Relaxed structures: amorphous Ge17Se40Te23S20

A learned potential made each cell by melting and quenching, and DFT then relaxed it at 0 K.

A cell of the glass, with its volume free (17 Ge, 20 S, 40 Se and 23 Te atoms), relaxed in r2SCAN+rVV10:
100
Lattice="14.6218 0 0 0 14.6218 0 0 0 14.6218" pbc="T T T"
Ge 6.312 12.379 0.046
S 12.727 4.851 0.272
Se 11.385 8.515 0.505
Ge 9.265 12.982 0.453
Te 13.091 0.415 0.576
Ge 6.193 3.557 0.918
S 4.102 9.328 1.096
S 1.162 11.566 1.315
Se 7.909 11.241 1.384
Se 4.56 13.244 1.389
S 7.952 2.377 1.588
Se 1.814 3.054 1.917
Se 9.435 6.047 1.939
Ge 3.319 11.28 1.863
Se 10.293 14.473 1.955
Ge 11.632 5.218 2.176
S 2.831 1.16 2.304
S 4.968 4.351 2.603
Ge 8.996 3.887 2.848
Te 14.138 2.447 2.927
S 11.116 3.19 3.039
Se 0.69 12.99 2.968
Se 1.726 7.392 3.244
Ge 3.78 8.635 3.235
Te 13.081 8.67 3.411
Se 13.011 6.148 3.881
Se 5.624 7.388 4.027
Se 10.646 9.234 4.098
Te 10.579 12.575 4.148
Se 3.47 10.794 4.209
S 5.655 1.186 4.311
Se 3.442 1.102 4.446
Ge 5.887 3.403 4.425
Se 14.001 11.729 4.458
Se 0.114 0.974 4.75
Se 8.081 4.075 4.987
Se 7.213 10.597 5.203
Se 1.223 4.439 5.427
Te 11.358 0.147 5.564
Te 1.286 7.031 5.723
S 10.927 10.598 5.803
Ge 6.107 8.645 5.981
Se 4.784 4.46 6.218
Te 0.875 10.682 6.319
Te 11.387 6.074 6.588
Te 8.74 0.354 6.843
Te 12.259 3.521 6.795
Se 7.769 7.463 7.148
S 4.144 8.841 7.053
Te 7.724 11.483 7.518
Ge 1.406 3.801 7.702
Te 5.837 13.389 7.668
Se 2.551 1.693 7.769
Te 4.945 2.605 7.973
Te 13.28 11.187 7.967
Se 8.478 2.463 8.323
Se 13.888 3.514 8.742
S 2.71 5.335 8.713
Te 6.474 6.11 8.895
Se 14.385 7.337 8.884
Te 10.872 14.12 8.898
Se 10.452 6.275 9.045
Se 3.837 12.078 8.96
Se 10.948 8.57 9.128
Te 4.678 9.778 9.223
Se 0.231 0.143 9.59
Ge 1.348 6.247 10.219
Te 14.546 11.927 10.294
Ge 8.028 1.324 10.376
Ge 12.871 8.201 10.528
S 9.145 14.037 10.64
Se 5.676 0.855 10.688
Te 12.844 14.448 11.031
Te 7.844 7.133 11.081
S 4.911 4.526 11.372
S 2.577 7.68 11.429
Te 12.08 2.564 11.609
Se 12.085 6.39 11.876
Se 13.796 9.809 11.887
S 8.2 2.874 12.012
Se 0.818 4.723 11.987
Ge 5.954 2.697 12.169
Se 2.312 13.387 12.201
Te 9.557 10.479 12.256
S 5.948 7.898 12.388
Se 5.434 11.413 12.653
Se 3.121 11.332 13.01
Ge 5.276 5.902 13.12
Ge 1.847 6.494 13.178
Se 0.301 1.321 13.502
Se 10.939 12.038 13.654
Te 10.947 1.62 13.919
Se 9.413 8.445 13.851
S 2.076 0.152 13.987
Ge 12.876 6.951 14.031
S 7.63 14.044 13.951
Se 4.921 2.089 14.216
S 7.03 5.229 14.327
S 3.546 5.985 14.544
Se 0.433 7.747 14.605

A cell of the glass, with its volume free (17 Ge, 20 S, 40 Se and 23 Te atoms), relaxed in r2SCAN+rVV10:
100
Lattice="14.5214 0 0 0 14.5214 0 0 0 14.5214" pbc="T T T"
Se 3.278 1.064 0.051
Se 1.719 11.119 0.289
Te 5.789 1.065 0.432
Se 13.337 3.338 0.579
Se 10.82 0.969 0.685
Te 5.836 12.539 0.736
Se 4.644 7.063 0.866
Te 8.413 6.963 1.188
Te 0.008 12.893 1.157
Te 8.822 9.695 1.588
Te 0.951 9.239 1.821
Se 12.74 6.465 1.898
Se 6.359 10.196 1.994
Te 2.711 3.699 2.234
Te 14.345 2.045 2.522
Te 12.15 0.205 2.73
S 3.015 13.673 2.789
Se 10.059 3.557 2.927
S 4.75 12.633 2.995
Se 8.459 14.367 3
Ge 3.804 7.279 3.088
Ge 11.369 5.455 3.538
Se 2.028 5.746 3.564
Se 2.818 9.375 3.582
Se 6.812 1.515 3.755
Se 6.254 4.868 3.75
S 9.594 6.759 4.117
S 3.802 2.622 4.159
Ge 8.534 4.751 4.31
Se 11.88 10.478 4.316
Se 5.731 7.132 4.521
Ge 3.112 0.547 4.605
S 0.885 11.715 4.836
S 0.005 8.048 5.13
Te 9.439 13.391 5.09
S 0.997 0.75 5.367
Se 12.773 4.89 5.384
Se 8.296 9.455 5.434
S 4.99 9.946 5.503
Ge 13.925 10.167 5.462
Te 7.206 11.801 5.653
Ge 10.524 9.767 6.116
Te 6.427 1.373 6.218
Se 4.53 14.072 6.219
Ge 0.455 13.332 6.347
Se 10.243 2.303 6.487
Ge 13.079 6.975 6.483
Se 8.522 3.901 6.583
S 12.806 13.675 6.661
Se 4.345 4.582 7.041
S 11.086 7.836 7.123
Ge 4.616 9.312 7.529
S 13.805 10.23 7.679
S 10.311 11.395 7.687
S 2.779 8.061 7.821
Ge 12.429 11.927 8.012
S 6.091 7.717 8.206
S 1.655 13.215 8.231
S 13.615 2.853 8.423
Ge 4.235 6.484 8.434
Ge 11.376 2.78 8.53
Se 14.373 6.635 8.467
S 4.641 11.128 8.832
Se 8.895 0.29 9.035
Se 2.378 2.025 8.994
Ge 4.19 3.523 9.158
S 11.048 4.873 9.296
Ge 13.301 4.806 9.48
Se 6.084 2.164 9.653
Te 8.659 8.331 9.742
Te 7.896 3.928 10.008
Ge 0.53 12.515 10.049
Se 10.933 1.039 10.056
S 12.81 12.369 10.142
Te 8.468 12.573 10.155
Se 3.973 5.441 10.536
S 1.248 10.436 10.509
Ge 3.491 10.562 10.655
Se 10.915 8.772 10.883
Se 4.689 14.006 10.86
Ge 2.712 0.824 11.015
Se 7.375 9.762 11.315
Se 14.105 4.496 11.695
Se 4.12 8.541 11.696
Se 0.828 14.135 11.75
Se 4.151 12.21 12.25
Se 8.642 3.395 12.368
Te 8.105 14.158 12.441
Se 13.44 6.575 12.623
Te 1.75 7.905 12.65
Se 2.858 2.484 12.723
Te 9.851 9.961 12.888
Se 7.533 6.936 13.264
Se 12.532 1.575 13.737
Te 12.706 12.355 13.729
Te 6.851 4.51 13.804
Te 2.908 5.825 14
Te 12.33 9.624 14.223
Te 11.309 6.387 14.26
Se 8.422 12.612 14.36

A cell of the glass, with its volume free (17 Ge, 20 S, 40 Se and 23 Te atoms), relaxed in r2SCAN+rVV10:
100
Lattice="14.6709 0 0 0 14.6709 0 0 0 14.6709" pbc="T T T"
S 1.068 14.584 0.011
Ge 9.13 13.166 0.125
Se 14.579 5.768 0.217
Ge 4.087 12.303 0.183
Se 11.039 14.569 0.221
Se 9.399 10.806 0.412
Ge 11.713 10.207 0.49
S 5.865 10.977 0.481
Se 13.326 11.941 0.521
Te 5.707 4.479 0.648
Se 10.784 5.6 0.656
Se 0.988 9.296 0.852
Te 9.73 3.346 0.963
Se 9.071 7.194 1.072
Te 1.893 6.98 1.332
Te 13.974 2.763 1.919
Se 7.649 13.832 1.89
S 3.236 12.108 2.239
S 12.027 9.082 2.392
Te 5.058 2.38 2.497
Te 2.253 3.277 2.516
S 4.493 8.43 2.46
Ge 4.884 10.586 2.491
Se 13.632 0.389 2.721
Ge 14.215 9.518 2.701
Ge 8.629 6.718 3.365
S 6.573 5.758 3.457
Te 9.448 13.501 3.617
Se 14.454 11.561 3.934
Te 10.233 1.453 4.149
Se 7.34 2.035 4.073
S 9.762 4.998 4.272
Se 6.328 11.32 4.278
Se 4.096 0.407 4.467
Se 14.59 7.978 4.505
Se 9.281 8.663 4.621
Ge 7.662 4.249 4.723
Se 12.582 0.488 4.808
Te 1.995 1.648 4.769
Te 3.369 7.617 4.839
Se 2.937 10.081 5.426
Ge 13.995 10.005 5.661
Se 12.883 4.28 5.779
S 5.617 7.812 5.882
Ge 5.265 10.035 5.952
Se 11.834 10.319 6.586
Se 7.158 4.72 7.001
Te 8.559 8.351 7.007
S 3.45 12.725 6.996
Se 6.514 14.07 6.952
Te 4.948 3.469 7.053
Se 8.851 14.028 7.127
Te 0.213 3.902 7.217
Se 14.462 13.708 7.239
Te 10.743 3.47 7.408
Se 2.998 6.766 7.374
S 0.499 10.075 7.547
Se 0.728 6.416 7.666
Te 2.102 14.532 7.819
Se 11.974 1.253 7.884
Se 10.507 6.821 7.861
S 5.971 10.591 7.986
Te 5.554 1.206 8.466
Ge 13.203 10.516 8.538
Ge 4.205 11.707 8.849
Se 8.843 2.635 9.236
S 9.382 13.529 9.213
Te 12.904 4.858 9.516
Te 13.323 12.963 9.451
Ge 10.324 0.872 9.577
Se 2.638 10.263 9.928
Ge 9.774 6.747 10.148
Se 13.2 8.738 10.101
Se 6.361 7.548 10.181
Se 7.68 5.637 10.419
S 5.031 13.051 10.425
S 9.443 8.865 10.905
S 0.256 0.915 11.212
Se 2.283 14.659 11.233
Te 0.272 4.066 11.276
Se 11.222 5.4 11.423
S 11.5 0.893 11.475
Se 5.988 11.248 11.522
Ge 11.517 9.448 11.599
Se 11.453 11.838 11.808
Ge 3.813 10.377 11.989
Te 0.587 6.486 12.521
Te 6.464 8.392 12.602
Te 13.845 12.076 12.641
Se 8.258 13.825 12.669
S 4.098 8.365 12.949
Ge 9.902 0.845 13.037
Se 5.079 3.165 13.216
S 8.85 2.791 13.44
S 2.558 11.597 13.364
Ge 2.819 0.635 13.466
S 2.865 2.894 13.487
Se 12.158 8.455 13.636
Te 14.386 1.681 13.729
Se 4.902 14.42 14.157

A cell of the glass, with its volume free (17 Ge, 20 S, 40 Se and 23 Te atoms), relaxed in r2SCAN+rVV10:
100
Lattice="14.8426 0 0 0 14.8426 0 0 0 14.8426" pbc="T T T"
S 9.606 0.419 0.023
Ge 0.007 12.511 0.114
Ge 1.025 0.443 0.269
Se 4.529 14.691 0.49
Se 12.658 11.978 0.765
Se 14.201 1.949 1.064
Se 14.776 6.766 1.062
Se 9.466 11.265 1.089
Se 9.615 2.242 1.319
S 1.283 13.556 1.649
Te 11.527 4.817 2.045
Se 11.745 13.83 1.984
S 2.655 4.185 2.065
Se 10.087 9.449 2.483
Ge 1.501 6.013 2.651
Te 12.847 7.158 2.666
Se 7.764 14.596 2.813
Se 4.185 14.794 2.796
S 3.054 7.644 2.896
Se 0.094 10.188 2.965
Ge 13.989 1.217 3.319
Te 7.948 5.045 3.316
S 6.708 10.939 3.38
Te 10.333 1.356 3.671
Te 6.055 1.483 3.654
Se 5.78 6.233 3.794
Se 13.197 13.863 3.83
Ge 1.997 9.231 4.012
S 12.42 2.614 4.127
Ge 2.044 3.52 4.12
Ge 8.608 10.091 4.229
Se 3.672 10.85 4.397
Ge 7.286 12.857 4.376
Se 1.126 1.386 4.588
S 0.668 5.233 4.582
Te 9.808 6.728 4.653
Ge 14.487 10.511 5.303
Se 9.341 12.122 5.308
Se 3.92 3.165 5.521
S 8.29 8.343 5.613
Se 12.182 10.264 5.734
Te 4.781 5.554 6.047
Se 0.98 8.693 6.115
Se 0.414 12.613 6.137
Se 3.863 14.046 6.227
Ge 2.703 11.932 6.269
Se 6.149 13.499 6.424
Te 10.479 0.691 7.148
Te 8.569 4.318 7.146
Te 12.106 8.109 7.085
S 12.142 2.364 7.374
Se 6.365 10.499 7.597
Se 11.888 13.523 8.001
Se 2.756 10.535 8.233
Te 5.26 8.173 8.302
Se 0.969 2.713 8.37
S 8.367 10.422 8.431
Te 0.789 0.208 8.618
Te 5.386 1.446 8.693
Te 10.344 5.455 8.887
Se 7.382 7.131 9.12
Se 11.485 9.16 9.292
Se 14.801 7.316 9.419
Te 7.496 3.06 9.464
Te 11.896 3.258 9.618
Se 4.02 11.762 9.834
Se 3.002 5.334 9.945
Te 13.246 14.515 9.882
S 7.106 13.345 10.159
Ge 2.336 3.078 10.272
Ge 8.055 11.324 10.471
S 4.034 1.669 10.663
Ge 13.432 8.793 10.665
S 14.253 10.853 10.88
Ge 1.133 6.208 11.148
Te 9.661 1.102 11.173
Ge 7.262 7.948 11.36
Te 2.428 13.02 11.426
Se 10.154 11.489 11.525
Te 3.138 9.006 11.61
S 6.579 10.067 11.615
S 14.584 4.575 11.832
Se 7.586 14.554 11.938
S 9.351 7.673 12.078
Ge 1.317 10.782 12.091
Se 1.166 2.972 12.375
Se 5.649 6.579 12.447
Se 12.766 7.62 12.636
S 1.849 7.381 12.889
Ge 9.773 9.664 13.013
Te 10.27 4.069 13.139
Te 11.386 0.238 13.248
S 0.124 14.124 13.369
S 7.802 3.648 13.552
Se 11.972 9.398 13.937
Se 0.861 10.387 14.397
Se 3.088 1.514 14.531
Te 6.89 5.614 14.454
S 8.163 10.284 14.47
Se 10.518 5.962 14.749

A cell of the glass, with its volume free (17 Ge, 20 S, 40 Se and 23 Te atoms), relaxed in r2SCAN+rVV10:
100
Lattice="14.6182 0 0 0 14.6182 0 0 0 14.6182" pbc="T T T"
Se 4.934 8.159 0.088
Se 4.113 4.376 0.237
Te 9.042 6.814 0.21
Ge 13.266 1.88 0.447
Se 0.942 2.445 0.552
Te 2.515 11.348 0.959
Se 0.797 9.363 1.423
Se 12.786 14.416 1.458
Ge 4.525 6.336 1.554
S 12.286 3.514 1.669
Te 3.43 14.285 1.777
Se 9.472 1.2 2.006
Te 7.852 3.541 2.012
Se 7.31 8.262 2.074
Te 11.512 7.126 2.24
Te 7.226 12.559 2.226
Te 11.21 9.898 2.289
Se 6.567 6.177 2.863
S 2.757 6.657 2.901
Ge 11.179 2.414 3.277
Se 2.151 4.577 3.284
S 0.152 10.286 3.314
Te 9.253 13.71 3.593
Te 5.34 13.932 3.718
S 13.46 6.89 3.779
Te 0.907 13.338 3.793
Se 5.009 9.59 3.861
S 1.298 1.091 4.393
S 10.174 4.056 4.403
S 3.359 11.032 4.37
Se 12.105 0.69 4.66
Se 1.615 9.757 4.87
Se 13.884 4.01 5.211
Te 9.221 8.985 5.299
Se 4.323 2.359 5.362
Se 2.802 4.126 5.506
Ge 14.119 1.691 5.555
Se 6.468 3.252 5.66
Se 11.659 9.648 5.67
Ge 12.712 7.517 5.764
Te 5.229 7.932 5.817
Se 14.105 12.732 5.886
Ge 11.685 4.17 6.088
S 11.299 6.197 6.928
Se 0.124 7.774 6.968
Se 6.194 11.692 7.088
S 3.052 13.838 7.117
S 9.698 12.587 7.293
Ge 0.832 13.847 7.508
S 14.439 1.213 7.729
Ge 5.057 9.705 7.72
Se 11.373 2.565 7.803
Se 8.772 8.803 7.771
Ge 6.398 3.594 8.032
S 2.912 10.231 7.984
Ge 8.243 11.075 8.082
Se 6.953 5.909 8.288
Se 3.155 6.409 8.705
S 2.701 2.672 8.757
Ge 3.056 12.331 8.804
S 7.959 2.415 9.149
S 14.49 4.693 9.14
Ge 14.171 6.919 9.091
Se 12.342 11.345 9.156
Te 9.87 3.841 9.375
Se 4.773 2.581 9.486
Ge 10.357 12.622 9.457
Se 0.883 12.787 9.624
Ge 2.028 4.584 9.724
Ge 5.264 6.635 9.759
S 12.153 7.464 9.889
Se 5.834 8.953 9.913
Se 10.486 0.16 10.335
Se 8.556 11.384 10.425
S 0.8 8.066 10.543
Se 4.666 12.517 10.54
Ge 13.403 8.563 11.396
Se 13.023 10.942 11.385
S 5.663 5.683 11.733
Te 3.687 10.515 11.757
S 2.061 4.418 11.964
Te 7.726 14.503 12.13
Te 12.219 13.973 12.407
Se 4.076 1.341 12.734
Se 12.841 1.819 12.688
Te 10.218 5.281 12.753
Ge 3.714 5.626 12.848
Se 9.005 2.078 12.891
Se 8.625 8.596 12.902
Te 12.949 5.305 13.139
Se 1.827 11.663 13.134
S 3.048 7.65 13.523
Te 1.773 0.509 13.619
Se 13.337 7.745 13.647
Se 7.593 10.448 13.789
Te 9.56 12.332 13.862
Te 7.048 3.244 13.995
Te 5.649 14.291 13.972
Te 11.512 10.407 14.243
Se 13.979 13.281 14.423

A cell of the glass, with its volume free (17 Ge, 20 S, 40 Se and 23 Te atoms), relaxed in r2SCAN+rVV10:
100
Lattice="14.5751 0 0 0 14.5751 0 0 0 14.5751" pbc="T T T"
Te 9.435 5.952 0.193
Te 1.686 8.71 0.195
Ge 9.778 9.449 0.327
Se 3.832 12.074 0.277
Se 3.534 1.762 0.548
Se 11.499 4.593 0.64
Te 9.328 14.445 0.855
Ge 1.247 1.314 1.07
Se 14.247 10.007 1.075
Te 8.873 2.583 1.168
Te 6.164 11.508 1.487
Se 6.424 3.031 1.595
S 10.104 11.247 1.614
S 9.722 7.769 1.765
Se 5.298 7.872 2.062
Se 11.456 0.304 2.271
Se 0.271 3.125 2.266
Se 0.987 13.867 2.256
Se 3.49 6.649 2.847
S 5.556 14.542 2.956
Ge 14.062 8.928 3.136
Se 4.949 10.063 3.105
Se 8.584 10.829 3.185
S 13.812 6.703 3.424
Ge 5.73 2.076 3.662
Se 11.546 13.147 3.93
Te 13.775 1.567 4.031
S 12.11 9.513 4.059
Se 3.661 3.113 4.159
S 6.712 5.583 4.433
Se 1.308 9.753 4.448
Ge 4.456 5.316 4.592
Te 4.428 13.207 4.624
Te 1.97 14.51 4.668
S 10.322 2.572 4.786
Se 12.258 3.524 4.878
Te 9.261 12.95 4.875
Ge 12.431 7.514 5.021
Se 10.44 6.255 5.17
Se 7.225 1.887 5.527
Se 9.476 9.678 6.328
Te 7.435 4.363 6.356
Ge 0.129 9.689 6.487
Se 13.271 11.577 6.519
Se 4.873 9.663 6.568
S 3.882 5.788 6.727
Te 10.13 1.074 6.787
Se 0.504 3.805 6.922
Se 12.619 0.777 7.11
Se 13.541 7.706 7.115
Se 3.218 11.209 7.208
Te 9.429 7.272 7.278
Se 2.542 0.306 7.627
Te 4.692 3.707 7.675
Ge 13.218 2.936 8.105
S 1.604 10.045 8.154
S 11.378 4.207 8.345
Ge 9.5 10.81 8.424
Te 2.109 2.598 8.63
Te 5.336 0.312 8.698
Te 6.19 9.404 8.708
Se 7.322 11.704 8.677
Ge 12.897 11.878 8.822
S 10.77 12.61 8.771
Se 2.347 7.419 9.49
S 7.699 0.168 9.765
Se 14.217 13.569 9.838
S 6.108 6.328 9.991
Se 9.832 9.089 10.055
Se 13.789 2.722 10.428
Te 7.94 3.091 10.382
Se 13.351 10.12 10.385
Ge 11.709 3.856 10.551
S 2.632 5.552 10.73
Te 4.24 1.675 10.906
Te 8.15 5.837 11.144
Se 2.604 11.142 11.088
Ge 0.299 11.767 11.214
Ge 2.38 8.82 11.434
S 5.79 11.954 11.541
Se 11.884 6.023 11.567
Ge 7.404 13.475 11.614
Se 10.071 2.495 11.651
Ge 4.597 6.155 11.653
Se 2.906 14.362 11.939
Ge 9.599 10.313 12.089
Se 9.6 12.69 12.115
S 0.623 8.151 12.666
Se 4.337 8.288 12.676
Ge 4.714 13.241 13.059
S 11.379 9.668 13.346
Se 5.266 4.663 13.364
S 0.205 12.307 13.39
Se 6.532 0.181 13.453
S 0.382 1.323 13.546
Te 2.856 3.621 13.482
S 8.042 9.446 13.46
Te 13.288 5.537 13.59
Te 12.505 12.908 13.741
Te 12.594 1.189 13.84
